Relaxed crystal structures

BaYCuTe2Se (Cmcm), relaxed in r2SCAN+rVV10:
{"group": "Cmcm", "cell": {"a": 4.327, "b": 14.663, "c": 10.849}, "sites": [["Ba", "4c", 0, 0.7307, 0.25], ["Y", "4a", 0, 0, 0], ["Cu", "4c", 0, 0.4707, 0.25], ["Te", "8f", 0, 0.3595, 0.0609], ["Se", "4c", 0, 0.0617, 0.25]]}

CsLa2CuTeSe3 (Cmcm), relaxed in r2SCAN+rVV10:
{"group": "Cmcm", "cell": {"a": 4.4, "b": 15.439, "c": 14.855}, "sites": [["Cs", "4c", 0, 0.0992, 0.25], ["La", "8f", 0, 0.3569, 0.0639], ["Cu", "4c", 0, 0.8308, 0.25], ["Te", "4a", 0, 0, 0], ["Se", "8f", 0, 0.7377, 0.1147], ["Se", "4c", 0, 0.4147, 0.25]]}

CsY2CuTeSe3 (Cmcm), relaxed in r2SCAN+rVV10:
{"group": "Cmcm", "cell": {"a": 4.22, "b": 14.835, "c": 14.474}, "sites": [["Cs", "4c", 0, 0.1016, 0.25], ["Y", "8f", 0, 0.3565, 0.0657], ["Cu", "4c", 0, 0.8302, 0.25], ["Te", "4a", 0, 0, 0], ["Se", "8f", 0, 0.7373, 0.109], ["Se", "4c", 0, 0.4157, 0.25]]}

BaCaYCuTeSe3 (Cmc21), relaxed in r2SCAN+rVV10:
{"group": "Cmc2_1", "cell": {"a": 4.253, "b": 14.233, "c": 14.297}, "sites": [["Ba", "4a", 0, 0.1038, 0.25], ["Y", "4a", 0, 0.355, 0.0615], ["Ca", "4a", 0, 0.3574, 0.4315], ["Cu", "4a", 0, 0.8394, 0.2464], ["Te", "4a", 0, 0.9962, -0.0008], ["Se", "4a", 0, 0.7296, 0.1152], ["Se", "4a", 0, 0.7272, 0.379], ["Se", "4a", 0, 0.4304, 0.2444]]}

CsAc2CuTeSe3 (Cmcm), relaxed in r2SCAN+rVV10:
{"group": "Cmcm", "cell": {"a": 4.522, "b": 15.808, "c": 15.195}, "sites": [["Cs", "4c", 0, 0.0981, 0.25], ["Ac", "8f", 0, 0.3569, 0.0635], ["Cu", "4c", 0, 0.8303, 0.25], ["Te", "4a", 0, 0, 0], ["Se", "8f", 0, 0.7372, 0.118], ["Se", "4c", 0, 0.4147, 0.25]]}

KY2CuTeSe3 (Cmcm), relaxed in r2SCAN+rVV10:
{"group": "Cmcm", "cell": {"a": 4.18, "b": 14.308, "c": 14.269}, "sites": [["K", "4c", 0, 0.1037, 0.25], ["Y", "8f", 0, 0.3556, 0.0678], ["Cu", "4c", 0, 0.8374, 0.25], ["Te", "4a", 0, 0, 0], ["Se", "8f", 0, 0.7309, 0.1147], ["Se", "4c", 0, 0.429, 0.25]]}

CsLu2CuTeSe3 (Cmcm), relaxed in r2SCAN+rVV10:
{"group": "Cmcm", "cell": {"a": 4.154, "b": 14.629, "c": 14.316}, "sites": [["Cs", "4c", 0, 0.103, 0.25], ["Lu", "8f", 0, 0.3568, 0.0665], ["Cu", "4c", 0, 0.8291, 0.25], ["Te", "4a", 0, 0, 0], ["Se", "8f", 0, 0.7379, 0.1062], ["Se", "4c", 0, 0.4158, 0.25]]}

CsY2CuTe2Se2 (P3m1), relaxed in r2SCAN+rVV10:
{"group": "P3m1", "cell": {"a": 4.248, "c": 15.447}, "sites": [["Cs", "1a", 0, 0, 0], ["Y", "1a", 0, 0, 0.299], ["Y", "1a", 0, 0, 0.6944], ["Cu", "1c", "2/3", "1/3", 0.546], ["Te", "1b", "1/3", "2/3", 0.1785], ["Te", "1c", "2/3", "1/3", 0.8114], ["Se", "1c", "2/3", "1/3", 0.392], ["Se", "1b", "1/3", "2/3", 0.5906]]}

CsLu2CuTeSe3 (P3m1), relaxed in r2SCAN+rVV10:
{"group": "P3m1", "cell": {"a": 4.148, "c": 14.959}, "sites": [["Cs", "1a", 0, 0, 0], ["Lu", "1a", 0, 0, 0.2782], ["Lu", "1a", 0, 0, 0.7157], ["Cu", "1c", "2/3", "1/3", 0.532], ["Se", "1b", "1/3", "2/3", 0.1728], ["Se", "1c", "2/3", "1/3", 0.8147], ["Se", "1c", "2/3", "1/3", 0.374], ["Te", "1b", "1/3", "2/3", 0.5917]]}

CsLu2CuTeSe3 (Cmc21), relaxed in r2SCAN+rVV10:
{"group": "Cmc2_1", "cell": {"a": 4.114, "b": 14.482, "c": 14.597}, "sites": [["Cs", "4a", 0, 0.1072, 0.265], ["Lu", "4a", 0, 0.3709, 0.0606], ["Lu", "4a", 0, 0.3723, 0.4285], ["Cu", "4a", 0, 0.8341, 0.2544], ["Se", "4a", 0, -0.0032, 0.9959], ["Te", "4a", 0, 0.7324, 0.1079], ["Se", "4a", 0, 0.7486, 0.3974], ["Se", "4a", 0, 0.4231, 0.2452]]}
